Relaxed structures: P63/mmc Ti(10-11) on I4/mcm V5Si3(110)

6 cells of Ti(10-11) on 3 of V5Si3(110), with [1-10-1] along [1-1-1]; the film is strained by +2.2% and −2.1% in the plane and −0.2% along its normal. The learned potential PET-MAD placed the film on the substrate, for up to three pairs of terminations. DFT then relaxed up to 6 Å on each side of the interface, with the rest of the substrate held and the rest of the film rigid, and the same atoms of each slab alone.

The interface (36 Si, 72 Ti and 60 V atoms), relaxed in r2SCAN+rVV10:
168
Lattice="-2.3452 6.6044 0 -11.726 -6.6044 0 0 0 38.4" pbc="T T F"
Si -12.896 -0.003 6.54
Si -8.206 -0.003 6.54
Si -3.515 -0.003 6.54
V -11.723 -4.644 7.437
Si -9.377 -3.305 7.396
V -11.725 -1.967 7.441
V -7.035 -1.967 7.441
V -9.378 1.96 7.437
V -4.688 1.96 7.437
Si -7.032 3.3 7.396
Si -2.341 3.3 7.396
V -4.689 4.638 7.441
V -9.448 -0.988 8.428
V -4.757 -0.988 8.428
V -11.655 0.987 8.431
V -6.965 0.987 8.431
V -2.275 0.987 8.431
V -2.412 5.616 8.428
Si -11.679 -5.482 9.709
V -10.543 -3.287 9.66
V -8.216 -3.319 9.664
V -5.852 -3.287 9.66
Si -11.771 -1.124 9.71
Si -7.081 -1.124 9.71
Si -2.391 -1.124 9.71
Si -9.334 1.123 9.709
Si -4.643 1.123 9.709
V -5.871 3.285 9.664
V -3.507 3.318 9.66
V -1.181 3.285 9.664
V -9.393 -0.98 11.021
V -4.702 -0.98 11.021
V -11.713 0.982 11.022
V -7.023 0.982 11.022
V -2.332 0.982 11.022
V -2.357 5.624 11.021
Si -9.383 -3.301 11.88
Si -7.038 3.303 11.88
Si -2.348 3.303 11.88
V -11.726 -4.629 12.005
V -11.726 -1.976 12.005
V -7.036 -1.976 12.005
V -9.381 1.976 12.005
V -4.69 1.976 12.005
V -4.69 4.629 12.005
Si -12.899 0 12.998
Si -10.553 0 12.998
Si -8.208 0 12.998
Si -5.863 0 12.998
Si -3.518 0 12.998
Si -1.173 0 12.998
V -9.39 -4.623 13.966
V -9.368 -1.964 13.983
V -4.683 -1.972 13.98
V -7.041 1.973 13.973
V -2.357 1.964 13.985
V -2.338 4.62 13.96
Si -11.724 -3.299 14.107
Si -7.035 -3.297 14.1
Si -4.697 3.296 14.081
V -11.709 -5.601 14.968
V -11.744 -0.99 14.974
V -7.054 -0.992 14.972
V -2.372 -1.013 14.96
V -9.363 1.009 14.973
V -4.666 0.992 14.958
Si -2.42 5.49 16.237
V -10.579 -3.283 16.322
V -8.182 -3.255 16.318
Si -9.418 -1.096 16.301
Si -4.712 -1.109 16.292
Si -11.679 1.142 16.253
Si -6.989 1.107 16.277
Si -2.304 1.073 16.298
V -8.207 3.299 16.3
V -5.847 3.312 16.278
V -3.529 3.26 16.268
V -1.168 3.288 16.307
V -11.869 -0.967 17.567
V -9.314 1.013 17.608
V -11.608 -5.705 17.671
V -7.115 -0.916 17.685
V -2.357 -0.943 17.749
V -4.623 0.877 17.743
V -9.384 -4.422 18.439
V -2.381 4.492 18.425
V -4.566 -2.013 18.543
V -6.99 1.982 18.532
Si -4.707 3.254 18.488
Si -11.783 -3.354 18.635
Si -6.89 -3.252 18.596
V -9.342 -1.877 18.622
V -2.492 1.911 18.581
Si -10.71 0.098 19.443
Si -5.837 -0.221 19.695
Si -1.006 0.023 19.702
Ti -8.132 0.708 20.26
Ti -12.73 -1.487 20.399
Ti -3.405 -0.154 20.48
Ti -10.556 -5.472 20.571
Ti -3.897 4.345 20.649
Ti -7.913 -4.331 20.722
Ti -5.113 1.962 20.698
Ti -10.338 -2.92 20.842
Ti -7.654 -1.748 20.766
Ti -1.644 2.398 20.894
Ti -7.408 3.651 20.89
Ti -10.284 -0.432 21.806
Ti -5.702 -0.463 22.445
Ti -0.926 0.051 22.502
Ti -3.165 -1.641 22.873
Ti -9.033 -4.958 23.021
Ti -11.684 -3.852 22.965
Ti -8.31 0.584 22.974
Ti -12.411 -1.085 23.133
Ti -3.582 1.205 23.071
Ti -2.842 3.851 23.054
Ti -6.656 -3.176 23.154
Ti -9.256 -2.274 23.294
Ti -6.245 2.353 23.27
Ti -10.36 -0.072 24.94
Ti -1.725 2.132 25.03
Ti -10.822 -5.554 25.057
Ti -4.827 -2.228 25.058
Ti -7.545 -1.109 25.086
Ti -4.425 3.18 25.138
Ti -8.492 -3.837 25.441
Ti -11.228 -2.737 25.441
Ti -2.629 -0.535 25.441
Ti -5.365 0.566 25.441
Ti -8.101 1.666 25.441
Ti -2.238 4.968 25.441
Ti -6.62 -2.834 27.273
Ti -9.356 -1.733 27.273
Ti -12.092 -0.632 27.273
Ti -0.757 0.468 27.273
Ti -3.493 1.569 27.273
Ti -6.229 2.67 27.273
Ti -10.249 -4.435 27.659
Ti -4.386 -1.132 27.659
Ti -7.122 -0.032 27.659
Ti -9.858 1.069 27.659
Ti -1.259 3.271 27.659
Ti -3.995 4.371 27.659
Ti -8.382 -3.422 29.47
Ti -11.118 -2.322 29.47
Ti -2.519 -0.12 29.47
Ti -5.255 0.981 29.47
Ti -7.991 2.081 29.47
Ti -2.128 5.383 29.47
Ti -11.995 -5.059 29.917
Ti -6.131 -1.757 29.917
Ti -8.867 -0.656 29.917
Ti -11.604 0.445 29.917
Ti -3.005 2.646 29.917
Ti -5.741 3.747 29.917
Ti -10.126 -3.942 31.545
Ti -12.862 -2.841 31.545
Ti -4.263 -0.639 31.545
Ti -6.999 0.461 31.545
Ti -9.735 1.562 31.545
Ti -3.872 4.864 31.545
Ti -7.903 -2.242 31.946
Ti -10.639 -1.142 31.946
Ti -13.375 -0.041 31.946
Ti -2.04 1.06 31.946
Ti -4.776 2.161 31.946
Ti -7.512 3.261 31.946

The slab of I4/mcm V5Si3(110) alone (36 Si and 60 V atoms), relaxed in r2SCAN+rVV10:
96
Lattice="-2.3452 6.6044 0 -11.726 -6.6044 0 0 0 25.92" pbc="T T F"
Si -12.896 -0.003 6.511
Si -8.206 -0.003 6.511
Si -3.515 -0.003 6.511
V -11.723 -4.644 7.408
Si -9.377 -3.305 7.367
V -11.725 -1.967 7.413
V -7.035 -1.967 7.413
V -9.378 1.96 7.408
V -4.688 1.96 7.408
Si -7.032 3.3 7.367
Si -2.341 3.3 7.367
V -4.689 4.638 7.413
V -9.448 -0.988 8.399
V -4.757 -0.988 8.399
V -11.655 0.987 8.402
V -6.965 0.987 8.402
V -2.275 0.987 8.402
V -2.412 5.616 8.399
V -10.543 -3.287 9.632
V -8.216 -3.319 9.635
V -5.852 -3.287 9.632
V -5.871 3.285 9.635
V -3.507 3.318 9.632
V -1.181 3.285 9.635
Si -11.679 -5.482 9.68
Si -11.771 -1.124 9.681
Si -7.081 -1.124 9.681
Si -2.391 -1.124 9.681
Si -9.334 1.123 9.68
Si -4.643 1.123 9.68
V -9.393 -0.98 10.992
V -4.702 -0.98 10.992
V -11.713 0.982 10.993
V -7.023 0.982 10.993
V -2.332 0.982 10.993
V -2.357 5.624 10.992
Si -9.383 -3.301 11.851
Si -7.038 3.303 11.851
Si -2.348 3.303 11.851
V -11.726 -4.629 11.976
V -11.726 -1.976 11.976
V -7.036 -1.976 11.976
V -9.381 1.976 11.976
V -4.69 1.976 11.976
V -4.69 4.629 11.976
Si -12.899 0 12.969
Si -10.553 0 12.969
Si -8.208 0 12.969
Si -5.863 0 12.969
Si -3.518 0 12.969
Si -1.173 0 12.969
V -9.384 -4.63 13.949
V -7.039 1.974 13.949
V -2.348 1.974 13.949
V -2.341 4.631 13.95
V -9.377 -1.974 13.95
V -4.687 -1.974 13.95
Si -11.726 -3.302 14.065
Si -7.035 -3.302 14.065
Si -4.69 3.302 14.065
V -11.709 -5.613 14.941
V -11.742 -0.991 14.941
V -7.052 -0.991 14.941
V -2.361 -0.991 14.941
V -9.364 0.991 14.941
V -4.674 0.991 14.941
V -12.898 -3.276 16.265
V -10.554 -3.329 16.265
V -8.207 -3.275 16.265
Si -9.447 -1.119 16.257
Si -4.756 -1.119 16.257
Si -11.66 1.119 16.256
Si -6.97 1.119 16.257
Si -2.279 1.119 16.256
V -8.209 3.276 16.265
V -5.862 3.329 16.265
V -3.519 3.276 16.265
Si -2.411 5.486 16.257
V -11.62 -5.615 17.548
V -11.832 -0.989 17.548
V -7.141 -0.989 17.548
V -2.451 -0.989 17.548
V -9.275 0.99 17.548
V -4.585 0.99 17.548
V -9.395 -4.632 18.515
V -9.367 -1.973 18.515
V -4.676 -1.972 18.515
V -7.05 1.973 18.515
V -2.36 1.973 18.515
V -2.331 4.632 18.515
Si -11.726 -3.302 18.555
Si -7.036 -3.302 18.555
Si -4.691 3.303 18.555
Si -10.553 0 19.404
Si -5.863 0.001 19.404
Si -1.173 0 19.404

The strained slab of P63/mmc Ti(10-11) alone (72 Ti atoms), relaxed in r2SCAN+rVV10:
72
Lattice="-2.3452 6.6044 0 -11.726 -6.6044 0 0 0 25.6" pbc="T T F"
Ti -9.961 -3.241 7.157
Ti -12.697 -2.141 7.158
Ti -4.098 0.061 7.159
Ti -6.835 1.162 7.157
Ti -9.57 2.262 7.159
Ti -3.707 5.564 7.157
Ti -10.774 -6.043 7.562
Ti -4.91 -2.742 7.562
Ti -7.647 -1.64 7.562
Ti -10.382 -0.54 7.562
Ti -1.783 1.661 7.563
Ti -4.521 2.763 7.562
Ti -8.985 -4.861 9.259
Ti -11.722 -3.76 9.259
Ti -3.122 -1.558 9.259
Ti -5.858 -0.458 9.259
Ti -8.595 0.643 9.259
Ti -2.731 3.945 9.259
Ti -6.663 -3.23 9.675
Ti -9.399 -2.13 9.675
Ti -12.135 -1.029 9.675
Ti -0.8 0.071 9.675
Ti -3.536 1.173 9.675
Ti -6.272 2.273 9.675
Ti -10.686 -5.536 11.505
Ti -4.823 -2.234 11.505
Ti -7.559 -1.133 11.505
Ti -10.295 -0.033 11.505
Ti -1.696 2.169 11.505
Ti -4.433 3.27 11.505
Ti -8.437 -3.845 11.883
Ti -11.173 -2.744 11.883
Ti -2.574 -0.543 11.883
Ti -5.31 0.558 11.883
Ti -8.046 1.659 11.883
Ti -2.183 4.961 11.883
Ti -6.565 -2.841 13.715
Ti -9.301 -1.74 13.715
Ti -12.037 -0.64 13.715
Ti -0.702 0.461 13.715
Ti -3.438 1.562 13.715
Ti -6.174 2.663 13.715
Ti -10.193 -4.442 14.101
Ti -4.33 -1.14 14.101
Ti -7.067 -0.039 14.101
Ti -9.803 1.062 14.101
Ti -1.204 3.263 14.101
Ti -3.94 4.364 14.101
Ti -8.326 -3.43 15.912
Ti -11.062 -2.329 15.912
Ti -2.463 -0.128 15.912
Ti -5.199 0.973 15.912
Ti -7.935 2.074 15.912
Ti -2.072 5.376 15.912
Ti -11.939 -5.066 16.359
Ti -6.076 -1.764 16.359
Ti -8.812 -0.663 16.359
Ti -11.548 0.438 16.359
Ti -2.949 2.639 16.359
Ti -5.685 3.74 16.359
Ti -10.07 -3.949 17.987
Ti -12.806 -2.848 17.987
Ti -4.207 -0.647 17.987
Ti -6.943 0.454 17.987
Ti -9.679 1.555 17.987
Ti -3.816 4.857 17.987
Ti -7.847 -2.25 18.388
Ti -10.583 -1.149 18.388
Ti -13.319 -0.048 18.388
Ti -1.984 1.053 18.388
Ti -4.72 2.153 18.388
Ti -7.456 3.254 18.388

The interface (36 Si, 72 Ti and 60 V atoms), relaxed in r2SCAN+rVV10:
168
Lattice="-2.3452 6.6044 0 -11.726 -6.6044 0 0 0 38.4" pbc="T T F"
Si -9.375 -3.303 6.834
Si -7.03 3.301 6.834
Si -2.34 3.301 6.834
V -11.721 -4.564 6.974
V -11.722 -2.036 6.975
V -7.032 -2.036 6.975
V -9.376 2.041 6.974
V -4.686 2.041 6.974
V -4.687 4.568 6.975
V -9.382 -1.027 7.931
V -4.692 -1.027 7.931
V -11.722 1.025 7.93
V -7.032 1.025 7.93
V -2.342 1.024 7.93
V -2.347 5.577 7.931
V -10.547 -3.302 9.131
V -8.216 -3.303 9.135
V -8.202 3.302 9.131
V -5.87 3.301 9.135
V -3.511 3.302 9.131
V -1.18 3.301 9.135
Si -11.724 -5.483 9.179
Si -11.729 -1.122 9.18
Si -7.039 -1.122 9.18
Si -2.349 -1.122 9.18
Si -9.379 1.121 9.179
Si -4.688 1.121 9.179
V -9.382 -0.982 10.481
V -4.692 -0.982 10.481
V -11.725 0.984 10.482
V -7.035 0.984 10.482
V -2.344 0.984 10.482
V -2.346 5.623 10.481
Si -9.385 -3.301 11.347
Si -7.04 3.303 11.347
Si -2.349 3.303 11.347
V -11.725 -4.623 11.485
V -11.729 -1.981 11.485
V -7.038 -1.981 11.485
V -9.38 1.982 11.485
V -4.69 1.982 11.485
V -4.693 4.623 11.485
Si -12.899 0 12.457
Si -10.553 0 12.457
Si -8.208 0 12.457
Si -5.863 0 12.457
Si -3.518 0 12.457
Si -1.173 0 12.457
V -9.381 -4.629 13.45
V -9.381 -1.976 13.45
V -4.69 -1.976 13.45
V -7.036 1.976 13.45
V -2.345 1.976 13.45
V -2.345 4.629 13.45
Si -11.726 -3.302 13.566
Si -7.036 -3.302 13.566
Si -4.69 3.302 13.566
V -11.704 -5.622 14.437
V -7.038 -0.987 14.43
V -2.361 -0.999 14.434
V -9.365 1.002 14.44
V -4.674 0.989 14.449
V -11.744 -0.989 14.454
V -10.536 -3.295 15.739
Si -2.306 1.101 15.747
V -12.878 -3.299 15.76
V -8.189 -3.276 15.757
Si -9.361 -1.099 15.757
Si -4.712 -1.146 15.758
Si -11.685 1.139 15.764
Si -7.026 1.118 15.752
V -8.214 3.298 15.771
V -5.845 3.304 15.782
V -3.52 3.271 15.767
Si -2.38 5.46 15.789
V -11.666 -5.615 17.036
V -11.709 -0.991 17.038
V -4.676 0.957 16.971
V -2.432 -1.034 17.061
V -7.011 -0.939 17.123
V -9.35 1.01 17.087
Si -11.621 -3.299 17.973
Si -7.114 -3.256 18.009
V -9.331 -1.924 18.049
V -2.243 1.992 18.018
V -7.119 2.09 18.025
V -9.37 -4.636 18.078
V -4.697 -1.915 18.118
Si -4.644 3.202 18.052
V -2.312 4.499 18.133
Si -1.202 -0.112 18.914
Si -12.898 -0.024 19.001
Si -10.519 0.005 19.031
Si -8.121 0.038 19.094
Si -5.823 0.229 19.067
Si -3.55 0.256 19.071
Ti -5.15 4.642 20.069
Ti -11.871 -4.669 20.184
Ti -11.724 -1.969 20.238
Ti -6.69 -1.899 20.234
Ti -9.271 1.988 20.166
Ti -9.265 -3.218 20.349
Ti -3.279 2.762 20.453
Ti -6.534 2.181 20.628
Ti -2.436 5.437 20.913
Ti -2.134 0.526 21.137
Ti -11.747 0.777 21.144
Ti -9.309 -0.599 21.223
Ti -4.688 -0.313 21.51
Ti -10.483 -3.834 22.744
Ti -1.593 3.569 22.677
Ti -4.514 4.847 22.701
Ti -7.129 0.463 22.769
Ti -9.754 1.664 22.818
Ti -7.996 -2.263 22.896
Ti -4.897 2.129 22.931
Ti -7.521 3.602 22.885
Ti -11.186 -1.167 23.044
Ti -13.811 0.075 23.21
Ti -2.348 1.103 23.482
Ti -9.004 -0.168 24.806
Ti -11.749 1.024 24.844
Ti -6.295 -1.144 24.894
Ti -12.122 -4.431 25.018
Ti -3.239 3.238 24.974
Ti -5.856 4.315 24.981
Ti -7.195 -3.863 25.308
Ti -9.931 -2.763 25.308
Ti -12.667 -1.662 25.308
Ti -1.332 -0.561 25.308
Ti -4.068 0.54 25.308
Ti -6.804 1.64 25.308
Ti -11.186 -6.162 27.141
Ti -5.323 -2.86 27.141
Ti -8.059 -1.759 27.141
Ti -10.795 -0.658 27.141
Ti -2.196 1.543 27.141
Ti -4.932 2.644 27.141
Ti -8.952 -4.46 27.527
Ti -11.688 -3.36 27.527
Ti -3.089 -1.158 27.527
Ti -5.825 -0.057 27.527
Ti -8.561 1.043 27.527
Ti -2.698 4.346 27.527
Ti -7.084 -3.448 29.338
Ti -9.82 -2.347 29.338
Ti -12.556 -1.247 29.338
Ti -1.221 -0.146 29.338
Ti -3.957 0.955 29.338
Ti -6.693 2.056 29.338
Ti -10.697 -5.085 29.785
Ti -4.834 -1.782 29.785
Ti -7.57 -0.682 29.785
Ti -10.306 0.419 29.785
Ti -1.707 2.62 29.785
Ti -4.443 3.721 29.785
Ti -8.828 -3.967 31.413
Ti -11.564 -2.867 31.413
Ti -2.965 -0.665 31.413
Ti -5.701 0.436 31.413
Ti -8.437 1.536 31.413
Ti -2.574 4.838 31.413
Ti -6.606 -2.268 31.814
Ti -9.342 -1.167 31.814
Ti -12.078 -0.067 31.814
Ti -0.743 1.034 31.814
Ti -3.479 2.135 31.814
Ti -6.215 3.236 31.814

The slab of I4/mcm V5Si3(110) alone (36 Si and 60 V atoms), relaxed in r2SCAN+rVV10:
96
Lattice="-2.3452 6.6044 0 -11.726 -6.6044 0 0 0 25.6" pbc="T T F"
Si -9.375 -3.303 6.691
Si -7.03 3.301 6.691
Si -2.34 3.301 6.691
V -11.721 -4.564 6.832
V -11.722 -2.036 6.833
V -7.032 -2.036 6.833
V -9.376 2.041 6.832
V -4.686 2.041 6.832
V -4.687 4.568 6.833
V -9.382 -1.027 7.789
V -4.692 -1.027 7.789
V -11.722 1.025 7.788
V -7.032 1.025 7.788
V -2.342 1.024 7.788
V -2.347 5.577 7.789
Si -11.724 -5.483 9.037
V -10.547 -3.302 8.989
V -8.216 -3.303 8.993
Si -11.729 -1.122 9.038
Si -7.039 -1.122 9.038
Si -2.349 -1.122 9.038
Si -9.379 1.121 9.037
Si -4.688 1.121 9.037
V -8.202 3.302 8.989
V -5.87 3.301 8.993
V -3.511 3.302 8.989
V -1.18 3.301 8.993
V -9.382 -0.982 10.339
V -4.692 -0.982 10.339
V -11.725 0.984 10.34
V -7.035 0.984 10.34
V -2.344 0.984 10.34
V -2.346 5.623 10.339
Si -9.385 -3.301 11.205
Si -7.04 3.303 11.205
Si -2.349 3.303 11.205
V -11.725 -4.623 11.342
V -11.729 -1.981 11.343
V -7.038 -1.981 11.343
V -9.38 1.982 11.342
V -4.69 1.982 11.342
V -4.693 4.623 11.343
Si -12.899 0 12.315
Si -10.553 0 12.315
Si -8.208 0 12.315
Si -5.863 0 12.315
Si -3.518 0 12.315
Si -1.173 0 12.315
V -9.381 -4.629 13.308
V -9.381 -1.976 13.308
V -4.69 -1.976 13.308
V -7.036 1.976 13.308
V -2.345 1.976 13.308
V -2.345 4.629 13.308
Si -11.726 -3.302 13.424
Si -7.036 -3.302 13.424
Si -4.69 3.302 13.424
V -11.715 -5.608 14.276
V -11.737 -0.996 14.276
V -7.047 -0.996 14.276
V -2.356 -0.996 14.276
V -9.37 0.996 14.276
V -4.68 0.996 14.276
V -10.547 -3.311 15.617
V -8.215 -3.294 15.618
Si -9.395 -1.09 15.615
Si -4.704 -1.09 15.615
Si -11.712 1.09 15.615
Si -7.022 1.09 15.615
Si -2.331 1.09 15.615
V -8.202 3.294 15.617
V -5.87 3.311 15.618
V -3.511 3.294 15.617
V -1.179 3.311 15.618
Si -2.359 5.515 15.615
V -11.707 -5.582 16.951
V -11.745 -1.023 16.951
V -7.054 -1.023 16.951
V -2.364 -1.023 16.951
V -9.362 1.023 16.951
V -4.672 1.023 16.951
V -9.386 -4.606 17.862
Si -11.726 -3.302 17.911
Si -7.035 -3.302 17.911
V -9.376 -1.998 17.862
V -4.685 -1.998 17.862
V -7.04 1.998 17.862
V -2.35 1.998 17.862
Si -4.69 3.302 17.911
V -2.34 4.606 17.862
Si -12.899 0 18.926
Si -10.553 0 18.903
Si -8.208 0 18.926
Si -5.863 0 18.903
Si -3.518 0 18.926
Si -1.172 0 18.903

The interface (36 Si, 72 Ti and 60 V atoms), relaxed in r2SCAN+rVV10:
168
Lattice="-2.3452 6.6044 0 -11.726 -6.6044 0 0 0 38.4" pbc="T T F"
Si -12.899 0.001 6.615
Si -10.555 -0.003 6.619
Si -8.208 0.001 6.615
Si -5.864 -0.003 6.619
Si -3.518 0.001 6.615
Si -1.174 -0.003 6.619
V -11.726 -4.631 7.644
Si -9.383 -3.303 7.603
V -11.726 -1.975 7.648
V -7.036 -1.975 7.648
V -9.38 1.973 7.644
V -4.69 1.973 7.644
Si -7.038 3.301 7.603
Si -2.347 3.301 7.603
V -4.691 4.629 7.648
V -9.379 -0.99 8.606
V -4.689 -0.99 8.606
V -11.726 0.989 8.609
V -7.035 0.989 8.609
V -2.345 0.989 8.609
V -2.344 5.614 8.606
Si -11.728 -5.496 9.92
V -10.547 -3.304 9.888
V -8.217 -3.302 9.885
Si -11.726 -1.11 9.921
Si -7.035 -1.11 9.921
Si -2.345 -1.11 9.921
Si -9.383 1.109 9.92
Si -4.692 1.109 9.92
V -8.202 3.3 9.888
V -5.872 3.302 9.885
V -3.511 3.3 9.888
V -1.181 3.302 9.885
V -9.38 -0.989 11.241
V -4.69 -0.989 11.241
V -11.726 0.99 11.242
V -7.036 0.99 11.242
V -2.345 0.99 11.242
V -2.345 5.616 11.241
Si -9.381 -3.302 12.1
Si -7.036 3.302 12.1
Si -2.345 3.302 12.1
V -11.726 -4.629 12.216
V -11.726 -1.976 12.216
V -7.036 -1.976 12.216
V -9.381 1.976 12.216
V -4.69 1.976 12.216
V -4.69 4.629 12.216
Si -12.899 0 13.209
Si -10.553 0 13.209
Si -8.208 0 13.209
Si -5.863 0 13.209
Si -3.518 0 13.209
Si -1.173 0 13.209
V -9.391 -4.637 14.2
V -9.374 -1.964 14.183
V -4.683 -1.973 14.17
V -7.041 1.971 14.176
V -2.354 1.958 14.194
V -2.327 4.634 14.204
Si -11.717 -3.308 14.289
Si -7.037 -3.297 14.29
Si -4.682 3.3 14.308
V -11.723 -5.621 15.202
V -11.733 -1 15.181
V -7.021 -1.003 15.18
V -2.343 -1.005 15.201
V -9.392 1.02 15.174
V -4.685 0.997 15.186
V -1.171 3.288 16.442
V -10.537 -3.286 16.458
V -8.2 -3.282 16.47
V -5.88 -3.299 16.484
Si -9.378 -1.059 16.465
Si -4.675 -1.143 16.461
Si -11.715 1.101 16.523
Si -7.08 1.121 16.465
Si -2.338 1.111 16.515
V -5.85 3.278 16.509
V -3.532 3.281 16.513
Si -2.315 5.476 16.53
V -2.306 -1.006 17.791
V -7.027 -0.867 17.87
V -4.675 0.863 17.87
V -9.419 0.987 17.898
V -11.716 -5.711 17.971
V -11.706 -0.856 18.072
Si -11.745 -3.309 18.594
Si -7.039 -3.207 18.708
V -9.383 -1.962 18.661
V -4.657 -1.991 18.708
V -7.02 1.978 18.713
V -9.533 -4.507 18.759
V -2.367 1.936 18.818
Si -4.702 3.236 18.796
V -2.284 4.426 18.762
Ti -2.594 -0.258 20.294
Ti -13.894 -0.463 20.388
Ti -6.419 -1.305 20.538
Ti -9.098 -0.104 20.501
Ti -5.121 1.205 20.457
Ti -11.383 -1.823 20.604
Ti -12.062 -4.535 20.83
Ti -8.299 2.501 20.842
Ti -8.62 -2.991 20.855
Ti -3.195 3.244 21.048
Ti -5.977 3.915 21.033
Ti -11.681 0.926 21.065
Ti -7.147 0.737 22.645
Ti -4.506 -0.367 22.705
Ti -12.997 -2.594 22.828
Ti -4.154 5.176 22.804
Ti -10.315 -3.663 22.899
Ti -2.233 1.322 22.924
Ti -9.868 1.777 22.931
Ti -10.729 -0.854 23.122
Ti -13.56 0.224 23.07
Ti -5.415 -2.99 23.243
Ti -8.051 -1.884 23.191
Ti -4.973 2.45 23.16
Ti -3.077 3.427 24.937
Ti -12.118 -4.295 24.971
Ti -6.211 -0.921 25.005
Ti -8.958 0.15 25.031
Ti -11.726 1.196 24.97
Ti -5.822 4.536 24.987
Ti -7.124 -3.651 25.369
Ti -9.86 -2.55 25.369
Ti -12.596 -1.449 25.369
Ti -1.261 -0.349 25.369
Ti -3.997 0.752 25.369
Ti -6.733 1.853 25.369
Ti -11.115 -5.949 27.201
Ti -5.252 -2.647 27.201
Ti -7.988 -1.546 27.201
Ti -10.725 -0.446 27.201
Ti -2.125 1.756 27.201
Ti -4.862 2.857 27.201
Ti -8.881 -4.248 27.587
Ti -11.617 -3.147 27.587
Ti -3.018 -0.946 27.587
Ti -5.754 0.155 27.587
Ti -8.49 1.256 27.587
Ti -2.627 4.558 27.587
Ti -7.014 -3.236 29.398
Ti -9.75 -2.135 29.398
Ti -12.486 -1.034 29.398
Ti -1.151 0.066 29.398
Ti -3.887 1.167 29.398
Ti -6.623 2.268 29.398
Ti -10.626 -4.872 29.845
Ti -4.763 -1.57 29.845
Ti -7.5 -0.469 29.845
Ti -10.236 0.632 29.845
Ti -1.637 2.833 29.845
Ti -4.373 3.934 29.845
Ti -8.758 -3.755 31.473
Ti -11.494 -2.654 31.473
Ti -2.895 -0.453 31.473
Ti -5.631 0.648 31.473
Ti -8.367 1.749 31.473
Ti -2.504 5.051 31.473
Ti -6.535 -2.056 31.874
Ti -9.271 -0.955 31.874
Ti -12.007 0.146 31.874
Ti -0.672 1.246 31.874
Ti -3.408 2.347 31.874
Ti -6.144 3.448 31.874

The slab of I4/mcm V5Si3(110) alone (36 Si and 60 V atoms), relaxed in r2SCAN+rVV10:
96
Lattice="-2.3452 6.6044 0 -11.726 -6.6044 0 0 0 25.6" pbc="T T F"
Si -12.899 0.001 6.686
Si -10.555 -0.003 6.689
Si -8.208 0.001 6.686
Si -5.864 -0.003 6.689
Si -3.518 0.001 6.686
Si -1.174 -0.003 6.689
V -11.726 -4.631 7.715
Si -9.383 -3.303 7.674
V -11.726 -1.975 7.719
V -7.036 -1.975 7.719
V -9.38 1.973 7.715
V -4.69 1.973 7.715
Si -7.038 3.301 7.674
Si -2.347 3.301 7.674
V -4.691 4.629 7.719
V -9.379 -0.99 8.677
V -4.689 -0.99 8.677
V -11.726 0.989 8.679
V -7.035 0.989 8.679
V -2.345 0.989 8.679
V -2.344 5.614 8.677
Si -11.728 -5.496 9.99
V -10.547 -3.304 9.959
V -8.217 -3.302 9.956
Si -11.726 -1.11 9.992
Si -7.035 -1.11 9.992
Si -2.345 -1.11 9.992
Si -9.383 1.109 9.99
Si -4.692 1.109 9.99
V -8.202 3.3 9.959
V -5.872 3.302 9.956
V -3.511 3.3 9.959
V -1.181 3.302 9.956
V -9.38 -0.989 11.312
V -4.69 -0.989 11.312
V -11.726 0.99 11.312
V -7.036 0.99 11.312
V -2.345 0.99 11.312
V -2.345 5.616 11.312
Si -9.381 -3.302 12.171
Si -7.036 3.302 12.171
Si -2.345 3.302 12.171
V -11.726 -4.629 12.287
V -11.726 -1.976 12.287
V -7.036 -1.976 12.287
V -9.381 1.976 12.287
V -4.69 1.976 12.287
V -4.69 4.629 12.287
Si -12.899 0 13.279
Si -10.553 0 13.279
Si -8.208 0 13.279
Si -5.863 0 13.279
Si -3.518 0 13.279
Si -1.173 0 13.279
V -9.39 -4.632 14.252
V -9.372 -1.973 14.252
V -4.681 -1.973 14.251
V -7.045 1.973 14.252
V -2.355 1.973 14.252
V -2.336 4.632 14.251
Si -11.726 -3.302 14.373
Si -7.036 -3.302 14.373
Si -4.691 3.302 14.373
V -11.703 -5.608 15.275
V -11.749 -0.996 15.275
V -7.059 -0.996 15.275
V -2.368 -0.996 15.274
V -9.358 0.996 15.275
V -4.667 0.996 15.275
V -12.884 -3.281 16.57
V -10.569 -3.325 16.57
V -8.193 -3.281 16.571
Si -9.425 -1.13 16.578
Si -4.735 -1.129 16.576
Si -11.682 1.129 16.578
Si -6.991 1.129 16.577
Si -2.301 1.128 16.576
V -8.224 3.28 16.57
V -5.848 3.324 16.571
V -3.533 3.28 16.57
Si -2.39 5.475 16.576
V -11.668 -5.573 17.798
V -11.788 -1.035 17.795
V -7.095 -1.034 17.796
V -2.405 -1.033 17.796
V -9.32 1.034 17.797
V -4.63 1.032 17.798
V -9.378 -4.514 18.775
V -9.385 -2.086 18.777
V -4.694 -2.081 18.777
V -7.032 2.088 18.775
V -2.343 2.085 18.775
V -2.35 4.523 18.777
Si -11.728 -3.302 18.887
Si -7.034 -3.302 18.887
Si -4.69 3.302 18.887
